Relaxed surfaces of Ba2GaGeN (P21/m)

Miller indices refer to the conventional cell with roughly a = 7.2 Å, b = 4.2 Å, c = 9.3 Å, beta = 108.9°. A slab's termination, or an adsorbate's site, needn't be the most stable one. Unless it was free, the lattice is the bulk crystal's, which may come from another functional.

A (100) slab (8 Ba, 4 Ga, 4 Ge and 4 N atoms), relaxed in r2SCAN+rVV10:
20
Lattice="4.1837 0 0 0 9.2648 0 0 0 26.9727" pbc="T T F"
Ba 1.046 3.886 7.961
N 3.138 5.779 7.985
Ba 1.046 7.641 7.979
Ge 3.138 1.168 8.935
Ga 3.138 5.741 9.857
Ga 1.046 1.163 10.296
Ge 1.046 5.732 11.183
Ba 3.138 8.44 12.095
N 1.046 1.151 12.195
Ba 3.138 3.064 12.167
Ba 1.046 6.201 14.806
N 3.138 8.114 14.778
Ba 1.046 0.824 14.878
Ge 3.138 3.533 15.789
Ga 3.138 8.102 16.676
Ga 1.046 3.524 17.116
Ge 1.046 8.096 18.038
Ba 3.138 1.624 18.994
N 1.046 3.486 18.987
Ba 3.138 5.379 19.012

A (001) slab (8 Ba, 4 Ga, 4 Ge and 4 N atoms), relaxed in r2SCAN+rVV10:
20
Lattice="4.1837 0 0 0 7.2464 0 0 0 31.2636" pbc="T T F"
Ba 3.138 6.972 7.983
Ge 3.138 3.328 8.769
Ga 1.046 4.599 9.057
N 1.046 6.481 9.509
Ba 1.046 1.591 10.897
Ba 3.138 5.634 11.604
N 3.138 0.796 12.773
Ga 3.138 2.589 13.372
Ge 1.046 3.878 13.81
Ba 1.046 0.241 14.611
Ba 3.138 4.011 16.652
Ge 3.138 0.374 17.453
Ga 1.046 1.663 17.892
N 1.046 3.456 18.49
Ba 1.046 5.865 19.66
Ba 3.138 2.661 20.366
N 3.138 5.017 21.755
Ga 3.138 6.9 22.207
Ge 1.046 0.924 22.495
Ba 1.046 4.527 23.281

A (10-1) slab (8 Ba, 4 Ga, 4 Ge and 4 N atoms), relaxed in r2SCAN+rVV10:
20
Lattice="4.1837 0 0 0 9.7443 0 0 0 27.0205" pbc="T T F"
Ge 3.138 4.091 8.188
Ba 3.138 0.453 8.757
Ga 1.046 3.036 8.926
Ba 1.046 6.496 8.991
N 1.046 1.477 10.062
N 3.138 8.018 10.285
Ba 3.138 3.09 11.567
Ga 3.138 6.606 11.562
Ba 1.046 9.256 11.854
Ge 1.046 5.686 12.574
Ge 3.138 0.896 14.447
Ba 3.138 7.07 15.166
Ba 1.046 3.492 15.454
Ga 1.046 9.72 15.459
N 1.046 8.308 16.736
N 3.138 5.105 16.958
Ba 3.138 0.086 18.03
Ga 3.138 3.547 18.094
Ba 1.046 6.13 18.264
Ge 1.046 2.491 18.832

A (20-1) slab (12 Ba, 6 Ga, 6 Ge and 6 N atoms), relaxed in r2SCAN+rVV10:
30
Lattice="4.1837 0 0 0 17.5802 0 0 0 26.7714" pbc="T T F"
Ba 1.046 5.904 8.036
Ge 3.138 3.283 8.079
N 3.138 7.657 8.923
Ga 1.046 2.521 9.121
Ba 1.046 9.276 9.647
Ba 3.138 0.017 9.843
Ga 3.138 6.763 10.557
N 1.046 1.413 10.709
Ba 1.046 14.137 11.536
Ba 3.138 3.468 11.585
Ge 3.138 11.364 11.692
Ge 1.046 6.25 11.806
N 3.138 15.944 12.048
Ga 1.046 10.841 12.938
Ba 1.046 0.205 13.063
Ba 3.138 8.326 13.709
Ga 3.138 15.27 13.834
N 1.046 10.167 14.723
Ge 3.138 2.281 14.965
Ge 1.046 14.747 15.079
Ba 1.046 5.063 15.187
Ba 3.138 11.975 15.236
N 3.138 7.118 16.062
Ga 1.046 1.768 16.215
Ba 1.046 8.514 16.929
Ba 3.138 16.835 17.124
Ga 3.138 6.01 17.65
N 1.046 0.874 17.848
Ba 3.138 2.627 18.735
Ge 1.046 5.248 18.693
